Relaxed surfaces of Pd5B2 (P-3m1)

Miller indices refer to the conventional cell with roughly a = 2.9 Å, c = 12.4 Å. A slab's termination, or an adsorbate's site, needn't be the most stable one. Unless it was free, the lattice is the bulk crystal's, which may come from another functional.

A (0001) slab (2 B and 5 Pd atoms), relaxed in r2SCAN:
7
Lattice="2.876 0 0 -1.438 2.4907 0 0 0 24.3803" pbc="T T F"
Pd 1.438 0.83 7.107
B 0 1.66 8.478
Pd 1.438 0.83 9.902
Pd 0 0 12.19
Pd 0 1.66 14.478
B 1.438 0.83 15.903
Pd 0 1.66 17.273

A (01-11) slab (10 B and 25 Pd atoms), relaxed in r2SCAN:
35
Lattice="2.876 0 0 -1.438 12.7297 0 0 0 25.8712" pbc="T T F"
B 1.438 8.971 7.506
Pd 0 10.41 7.75
Pd 1.438 5.17 7.858
Pd 0 7.663 8.136
Pd 0 0.046 8.304
Pd 1.438 2.398 8.407
B 0 3.899 8.671
B 0 9.348 9.635
Pd 0 5.639 10.211
Pd 1.438 10.832 10.26
Pd 1.438 0.516 10.618
Pd 0 2.936 10.745
Pd 1.438 8.154 10.691
B 1.438 4.449 11.273
B 1.438 9.773 12.121
Pd 1.438 6.1 12.664
Pd 0 11.287 12.707
Pd 0 0.975 12.936
Pd 1.438 3.392 13.164
Pd 0 8.579 13.208
B 0 4.906 13.751
B 0 10.23 14.598
Pd 1.438 11.743 15.126
Pd 0 6.525 15.181
Pd 1.438 1.433 15.253
Pd 0 3.847 15.611
Pd 1.438 9.04 15.66
B 1.438 5.331 16.236
B 1.438 10.78 17.2
Pd 0 12.281 17.465
Pd 0 1.903 17.568
Pd 1.438 7.016 17.736
Pd 0 9.509 18.013
Pd 1.438 4.269 18.121
B 0 5.708 18.365

A (10-10) slab (10 B and 25 Pd atoms), relaxed in r2SCAN:
35
Lattice="2.876 0 0 0 12.4837 0 0 0 27.5636" pbc="T T F"
B 1.438 8.932 7.587
Pd 0 7.535 8.022
Pd 0 10.316 8.051
Pd 1.438 0.039 9.073
Pd 0 5.178 9.502
Pd 0 2.337 9.631
B 0 8.882 9.721
B 1.438 3.783 10.06
Pd 1.438 7.494 10.528
Pd 1.438 10.206 10.606
Pd 0 0.011 11.422
Pd 1.438 2.326 12.021
Pd 1.438 5.06 11.951
B 1.438 8.808 12.239
B 0 3.704 12.805
Pd 0 7.43 13.08
Pd 0 10.174 13.102
Pd 1.438 0 13.782
Pd 0 2.31 14.461
Pd 0 5.053 14.484
B 0 8.779 14.759
B 1.438 3.675 15.324
Pd 1.438 10.158 15.542
Pd 1.438 7.423 15.612
Pd 0 12.473 16.142
Pd 1.438 2.278 16.958
Pd 1.438 4.99 17.036
B 1.438 8.701 17.504
B 0 3.602 17.842
Pd 0 10.146 17.933
Pd 0 7.306 18.062
Pd 1.438 12.445 18.491
Pd 0 2.167 19.512
Pd 0 4.949 19.541
B 1.438 3.552 19.977

A (10-11) slab (10 B and 25 Pd atoms), relaxed in r2SCAN:
35
Lattice="2.876 0 0 1.438 12.7297 0 0 0 26.4107" pbc="T T F"
Pd 1.438 1.942 7.339
Pd 1.438 4.751 7.692
B 2.876 3.271 8.021
Pd 2.876 12.211 8.574
B 1.438 8.393 8.669
Pd 2.876 6.948 8.836
Pd 2.876 9.665 9.346
Pd 2.876 1.584 9.673
Pd 2.876 4.304 10.064
B 1.438 2.817 10.658
B 2.876 7.985 10.804
Pd 1.438 11.712 10.86
Pd 1.438 6.483 11.383
Pd 1.438 9.158 11.886
Pd 1.438 1.123 12.071
Pd 1.438 3.834 12.539
B 2.876 2.318 13.139
Pd 2.876 11.268 13.205
B 1.438 7.488 13.272
Pd 2.876 5.972 13.872
Pd 2.876 8.683 14.34
Pd 2.876 0.647 14.525
Pd 2.876 3.323 15.028
B 1.438 1.82 15.607
Pd 1.438 10.823 15.551
B 2.876 6.989 15.753
Pd 1.438 5.501 16.347
Pd 1.438 8.221 16.738
Pd 1.438 0.141 17.065
Pd 1.438 2.858 17.575
B 2.876 1.413 17.742
Pd 2.876 10.325 17.837
B 1.438 6.534 18.39
Pd 2.876 5.055 18.718
Pd 2.876 7.863 19.072
